Relaxed crystal structures

MgSc8SiS10 (P-1), relaxed in r2SCAN:
{"group": "P-1", "cell": {"a": 6.427, "b": 8.309, "c": 8.266, "alpha": 107.59, "beta": 82.7, "gamma": 74.81}, "sites": [["Mg", "1a", 0, 0, 0], ["Si", "1e", 0.5, 0.5, 0], ["Sc", "2i", 0.0946, 0.6311, 0.1889], ["Sc", "2i", 0.2727, 0.9095, 0.5485], ["Sc", "2i", 0.3618, 0.545, 0.7238], ["Sc", "2i", 0.4538, 0.1831, 0.912], ["S", "2i", 0.0442, 0.3165, 0.0835], ["S", "2i", 0.134, 0.9498, 0.2752], ["S", "2i", 0.2375, 0.5976, 0.4561], ["S", "2i", 0.3216, 0.2243, 0.6354], ["S", "2i", 0.3954, 0.8694, 0.8227]]}

MgSc8SiS10 (P-1), relaxed in LDA:
{"group": "P-1", "cell": {"a": 6.28, "b": 8.117, "c": 8.08, "alpha": 107.6, "beta": 82.69, "gamma": 74.81}, "sites": [["Mg", "1a", 0, 0, 0], ["Si", "1e", 0.5, 0.5, 0], ["Sc", "2i", 0.0914, 0.6333, 0.1892], ["Sc", "2i", 0.2725, 0.9093, 0.5487], ["Sc", "2i", 0.3617, 0.5446, 0.7218], ["Sc", "2i", 0.453, 0.1805, 0.9097], ["S", "2i", 0.0455, 0.3162, 0.0861], ["S", "2i", 0.1351, 0.953, 0.275], ["S", "2i", 0.2323, 0.5954, 0.4559], ["S", "2i", 0.32, 0.2251, 0.6321], ["S", "2i", 0.4022, 0.866, 0.8202]]}

CaSc8SiS10 (P-1), relaxed in r2SCAN:
{"group": "P-1", "cell": {"a": 6.461, "b": 8.406, "c": 8.335, "alpha": 108.02, "beta": 82.87, "gamma": 74.85}, "sites": [["Ca", "1a", 0, 0, 0], ["Si", "1e", 0.5, 0.5, 0], ["Sc", "2i", 0.0958, 0.6331, 0.1901], ["Sc", "2i", 0.2764, 0.9084, 0.55], ["Sc", "2i", 0.3633, 0.5438, 0.7233], ["Sc", "2i", 0.4535, 0.184, 0.9127], ["S", "2i", 0.0429, 0.3273, 0.0852], ["S", "2i", 0.1367, 0.9473, 0.2828], ["S", "2i", 0.2393, 0.6002, 0.4576], ["S", "2i", 0.3212, 0.2239, 0.6385], ["S", "2i", 0.422, 0.8613, 0.8123]]}

CaSc8SiS10 (P-1), relaxed in r2SCAN:
{"group": "P-1", "cell": {"a": 6.536, "b": 6.431, "c": 9.907, "alpha": 83.67, "beta": 90.47, "gamma": 80.62}, "sites": [["Ca", "1a", 0, 0, 0], ["Si", "1f", 0.5, 0, 0.5], ["Sc", "2i", 0.6362, 0.1866, 0.2755], ["Sc", "2i", 0.27, 0.362, 0.5419], ["Sc", "2i", 0.549, 0.7192, 0.0889], ["Sc", "2i", 0.1856, 0.911, 0.3627], ["S", "2i", 0.3343, 0.0824, 0.1375], ["S", "2i", 0.9512, 0.2707, 0.4136], ["S", "2i", 0.5852, 0.4495, 0.6806], ["S", "2i", 0.2505, 0.6332, 0.9505], ["S", "2i", 0.8554, 0.821, 0.2358]]}

MgSc8SiS10 (P-1), relaxed in r2SCAN:
{"group": "P-1", "cell": {"a": 6.426, "b": 6.416, "c": 9.815, "alpha": 83.7, "beta": 90.06, "gamma": 80.05}, "sites": [["Mg", "1a", 0, 0, 0], ["Si", "1f", 0.5, 0, 0.5], ["Sc", "2i", 0.6345, 0.1849, 0.2726], ["Sc", "2i", 0.2681, 0.362, 0.5449], ["Sc", "2i", 0.5542, 0.7167, 0.0873], ["Sc", "2i", 0.185, 0.9108, 0.3615], ["S", "2i", 0.3211, 0.081, 0.1326], ["S", "2i", 0.9516, 0.2708, 0.412], ["S", "2i", 0.5858, 0.4511, 0.6818], ["S", "2i", 0.2408, 0.6448, 0.9542], ["S", "2i", 0.8621, 0.8234, 0.2264]]}

YSc8GaS10 (P-1), relaxed in r2SCAN:
{"group": "P-1", "cell": {"a": 6.518, "b": 6.434, "c": 9.871, "alpha": 83.74, "beta": 90.29, "gamma": 80.33}, "sites": [["Y", "1a", 0, 0, 0], ["Ga", "1f", 0.5, 0, 0.5], ["Sc", "2i", 0.6369, 0.1884, 0.2758], ["Sc", "2i", 0.2688, 0.3645, 0.5422], ["Sc", "2i", 0.5498, 0.72, 0.0907], ["Sc", "2i", 0.1846, 0.9094, 0.363], ["S", "2i", 0.3301, 0.0853, 0.1361], ["S", "2i", 0.9523, 0.2714, 0.4126], ["S", "2i", 0.5852, 0.4501, 0.6814], ["S", "2i", 0.2454, 0.6352, 0.953], ["S", "2i", 0.8585, 0.8196, 0.2326]]}

Y2Sc6Hf3S9 (Cm), relaxed in r2SCAN:
{"group": "Cm", "cell": {"a": 6.268, "b": 10.857, "c": 12.133, "beta": 99.93}, "sites": [["Y", "4b", 0, 0.3332, 0], ["S", "2a", 0.7176, 0, 0.1468], ["S", "4b", 0.7146, 0.3343, 0.147], ["Sc", "2a", 0.4238, 0, 0.276], ["Sc", "4b", 0.426, 0.3341, 0.2761], ["S", "2a", 0.133, 0, 0.4017], ["S", "4b", 0.1337, 0.3338, 0.4002], ["Hf", "2a", 0.8415, 0, 0.5259], ["Hf", "4b", 0.8417, 0.3331, 0.5247], ["Sc", "2a", 0.5739, 0, 0.7307], ["Sc", "4b", 0.5782, 0.332, 0.7307], ["S", "2a", 0.284, 0, 0.8629], ["S", "4b", 0.289, 0.3351, 0.8625]]}

Sc8ThSi2S9 (C2/m), relaxed in r2SCAN:
{"group": "C2/m", "cell": {"a": 24.719, "b": 3.753, "c": 9.461, "beta": 105.7}, "sites": [["Th", "2a", 0, 0, 0], ["Sc", "4i", 0.1827, 0, 0.4538], ["Sc", "4i", 0.5483, 0, 0.3759], ["Sc", "4i", 0.7316, 0, 0.8225], ["Sc", "4i", 0.9036, 0, 0.272], ["Si", "4i", 0.6397, 0, 0.5922], ["S", "4i", 0.0887, 0, 0.2461], ["S", "4i", 0.2733, 0, 0.6796], ["S", "4i", 0.4527, 0, 0.1553], ["S", "4i", 0.8134, 0, 0.0591], ["S", "2c", 0, 0, 0.5]]}

MgSc8SiS10 (C2/m), relaxed in r2SCAN:
{"group": "C2/m", "cell": {"a": 24.319, "b": 3.701, "c": 9.133, "beta": 105.31}, "sites": [["Mg", "2a", 0, 0, 0], ["Sc", "4i", 0.1785, 0, 0.443], ["Sc", "4i", 0.545, 0, 0.3574], ["Sc", "4i", 0.7308, 0, 0.8235], ["Sc", "4i", 0.9103, 0, 0.2663], ["S", "4i", 0.6384, 0, 0.5937], ["S", "4i", 0.0902, 0, 0.231], ["S", "4i", 0.2715, 0, 0.6759], ["S", "4i", 0.4541, 0, 0.1324], ["S", "4i", 0.8151, 0, 0.0552], ["Si", "2c", 0, 0, 0.5]]}

CaSc8SiS10 (P1), relaxed in r2SCAN:
{"group": "P1", "cell": {"a": 6.48, "b": 8.328, "c": 8.348, "alpha": 106.87, "beta": 82.71, "gamma": 74.96}, "sites": [["Ca", "1a", 0.2724, 0.9087, 0.5442], ["Si", "1a", 0.5021, 0.501, 0.0001], ["Sc", "1a", -0.0036, 0.0005, -0.0021], ["Sc", "1a", 0.1008, 0.6281, 0.1877], ["Sc", "1a", 0.9037, 0.3715, 0.8112], ["Sc", "1a", 0.7266, 0.0919, 0.453], ["Sc", "1a", 0.3636, 0.5467, 0.7229], ["Sc", "1a", 0.6388, 0.4546, 0.2763], ["Sc", "1a", 0.4504, 0.186, 0.9149], ["Sc", "1a", 0.5491, 0.8166, 0.0896], ["S", "1a", 0.3236, 0.2345, 0.644], ["S", "1a", 0.2448, 0.5773, 0.447], ["S", "1a", 0.8513, 0.0579, 0.7335], ["S", "1a", 0.6944, 0.7714, 0.3552], ["S", "1a", 0.4, 0.8694, 0.8318], ["S", "1a", 0.1265, 0.9503, 0.2623], ["S", "1a", 0.0413, 0.3159, 0.0826], ["S", "1a", 0.9576, 0.6843, 0.9139], ["S", "1a", 0.7615, 0.4019, 0.5443], ["S", "1a", 0.5991, 0.1322, 0.1806]]}

CaSc8SiS10 (P1), relaxed in r2SCAN:
{"group": "P1", "cell": {"a": 6.542, "b": 6.452, "c": 9.876, "alpha": 83.71, "beta": 91.02, "gamma": 80.84}, "sites": [["Ca", "1a", 0.3727, 0.8154, 0.7437], ["Si", "1a", 0.9525, 0.2724, 0.4074], ["Sc", "1a", 0.0036, 0.0018, 0.0031], ["Sc", "1a", 0.6365, 0.1879, 0.2607], ["Sc", "1a", 0.2684, 0.3637, 0.5461], ["Sc", "1a", 0.9077, 0.5454, 0.8295], ["Sc", "1a", 0.1841, 0.9154, 0.3598], ["Sc", "1a", 0.8214, 0.094, 0.6356], ["Sc", "1a", 0.0894, 0.4547, 0.1814], ["Sc", "1a", 0.7264, 0.6323, 0.4474], ["S", "1a", 0.3091, 0.0971, 0.1424], ["S", "1a", 0.6021, 0.4516, 0.6735], ["S", "1a", 0.204, 0.641, 0.9636], ["S", "1a", 0.8669, 0.8237, 0.2275], ["S", "1a", 0.5045, 0.0036, 0.4946], ["S", "1a", 0.1265, 0.1936, 0.7741], ["S", "1a", 0.7839, 0.3569, 0.0438], ["S", "1a", 0.4043, 0.5431, 0.3223], ["S", "1a", 0.0419, 0.7233, 0.5897], ["S", "1a", 0.7126, 0.908, 0.8591]]}
